Relaxed structures: Ge/Hg0.125Mg0.875S0.75Se0.125Te0.125 on In0.3125Ga0.6875As(110)

Each layer is strained to the substrate's lattice, and an alloy is one quasirandom cell.

Bulk Ge, strained in its (110) plane (Ge), relaxed in r2SCAN+rVV10:
{"group": "Imma", "cell": {"a": 3.959, "b": 4.092, "c": 5.787}, "sites": [["Ge", "4e", 0, 0.25, 0.1231]]}

Bulk Hg0.125Mg0.875S0.75Se0.125Te0.125, strained in its (110) plane (2 Hg, 14 Mg, 12 S, 2 Se and 2 Te atoms), relaxed in r2SCAN+rVV10:
32
Lattice="8.184 0 0 0 11.574 0 0 0 8.2502" pbc="T T T"
Mg 0.114 5.842 0.807
S 2.154 10.155 0.923
Mg 4.093 0.074 0.995
Se 2.106 4.297 1.01
Te 6.103 4.283 1
Mg 4.004 6.015 1.046
S 6.013 10.113 0.971
Hg 8.167 11.548 0.963
S 4.075 1.371 3.123
Te 8.089 7.236 3.122
Hg 2.126 8.825 3.131
Mg 5.929 8.9 3.102
Se 0.039 1.417 3.195
Mg 2.133 2.901 3.178
S 4.159 7.223 3.176
Mg 6.077 2.788 3.267
Mg 4.088 0 5.166
S 2.097 4.32 5.203
S 6.096 4.303 5.194
Mg 4.099 5.789 5.21
S 6.093 10.16 5.205
Mg 0.001 11.453 5.218
Mg 0 5.618 5.328
S 2.089 10.209 5.291
Mg 6.132 2.715 7.048
S 0.039 1.451 7.09
S 0.013 7.313 7.135
S 4.088 1.393 7.171
Mg 2.1 2.824 7.159
S 4.079 7.277 7.19
Mg 2.07 8.687 7.193
Mg 6.111 8.682 7.196

A superlattice of the two layers (64 Ge, 4 Hg, 28 Mg, 24 S, 4 Se and 4 Te atoms), relaxed in r2SCAN:
128
Lattice="8.1841 0 0 0 11.574 0 0 0 32.3362" pbc="T T T"
Ge 2.051 4.463 0.847
Ge 6.164 10.229 0.838
Ge 6.164 4.47 0.867
Ge 2.057 10.231 0.853
Ge 4.107 5.856 1.041
Ge 4.111 0.05 1.053
Ge 0.018 0.07 1.055
Ge 0.017 5.873 1.078
Ge 0.015 1.724 2.897
Ge 4.108 1.715 2.894
Ge 2.064 3.145 2.922
Ge 6.15 3.146 2.93
Ge 0.017 7.518 2.919
Ge 4.106 7.51 2.893
Ge 2.063 8.937 2.937
Ge 6.152 8.934 2.926
Ge 0.009 0.227 4.868
Ge 4.101 0.23 4.875
Ge 2.057 4.589 4.914
Ge 6.145 4.59 4.915
Ge 0.009 6.014 4.883
Ge 4.101 6.017 4.874
Ge 2.057 10.381 4.92
Ge 6.145 10.378 4.917
Ge 0 1.702 6.847
Ge 4.093 1.699 6.859
Ge 2.048 3.125 6.894
Ge 6.137 3.125 6.886
Ge 0.002 7.491 6.865
Ge 4.091 7.49 6.863
Ge 2.047 8.918 6.898
Ge 6.138 8.916 6.902
Ge 4.084 0.24 8.846
Ge 8.176 0.237 8.825
Ge 4.084 6.024 8.848
Ge 8.175 6.023 8.841
Ge 2.037 4.599 8.875
Ge 6.13 4.602 8.855
Ge 2.038 10.385 8.881
Ge 6.13 10.384 8.89
Ge 4.082 1.72 10.818
Ge 8.165 1.717 10.789
Ge 6.124 3.152 10.841
Ge 4.079 7.49 10.833
Ge 8.168 7.482 10.823
Ge 2.031 3.141 10.869
Ge 2.03 8.902 10.859
Ge 6.126 8.909 10.881
Ge 8.172 0.209 12.722
Ge 4.073 0.247 12.779
Ge 2.032 4.657 12.844
Ge 6.114 4.657 12.807
Ge 4.073 6.081 12.848
Ge 8.164 6.088 12.846
Ge 2.045 10.408 12.817
Ge 6.11 10.395 12.869
Ge 8.168 1.704 14.636
Ge 6.045 2.959 14.585
Ge 2.106 2.989 14.672
Ge 2.052 8.849 14.728
Ge 6.103 8.81 14.791
Ge 4.075 1.502 14.871
Ge 4.056 7.414 14.923
Ge 0.007 7.462 14.894
Hg 8.118 0.18 16.611
Mg 0.149 5.696 16.751
S 2.075 10.058 16.768
Se 2.107 4.094 16.928
Te 6.103 4.146 16.932
S 6.057 9.97 16.881
Mg 3.969 5.894 17.033
Mg 4.094 11.461 16.952
Hg 2.091 8.619 18.901
Mg 5.947 8.648 18.978
S 4.069 1.13 19.096
Mg 2.102 2.607 19.101
Te 8.093 6.982 19.114
Se 0.019 1.166 19.159
Mg 6.076 2.52 19.183
S 4.145 7.028 19.162
S 2.105 4.076 21.086
S 6.092 4.073 21.078
Mg 4.097 5.548 21.135
S 2.081 9.941 21.148
S 6.097 9.904 21.092
Mg 0.002 11.192 21.148
Mg 4.082 11.297 21.112
Mg 0.01 5.355 21.3
Mg 6.117 2.47 22.921
S 0.024 1.207 23.001
Mg 2.087 2.556 23.017
S 4.084 1.148 23.082
S 4.084 7.039 23.099
S 0.021 7.058 23.088
Mg 2.071 8.437 23.055
Mg 6.122 8.425 23.069
Mg 0.125 5.602 25.021
S 2.157 9.936 25.011
Te 6.116 4.034 25.131
Se 2.114 4.053 25.102
S 6.028 9.867 25.08
Hg 8.166 11.333 25.138
Mg 4.112 11.398 25.141
Mg 4.015 5.759 25.18
Mg 2.142 2.643 27.236
Hg 2.124 8.617 27.19
Mg 5.943 8.637 27.181
S 4.077 1.12 27.263
S 4.158 6.992 27.288
Te 8.109 6.993 27.342
Se 0.046 1.182 27.379
Mg 6.072 2.531 27.389
S 2.123 4.065 29.231
S 6.099 9.946 29.236
S 6.111 4.052 29.293
Mg 4.121 5.517 29.267
Mg 4.099 11.35 29.326
S 2.099 9.981 29.37
Mg 0.005 11.22 29.409
Mg 0.027 5.312 29.506
Mg 6.141 8.479 31.208
S 0.014 1.269 31.306
S 4.112 1.269 31.312
Mg 2.078 2.686 31.254
Mg 6.141 2.684 31.306
S 0.01 7.03 31.314
S 4.113 7.029 31.262
Mg 2.073 8.45 31.261
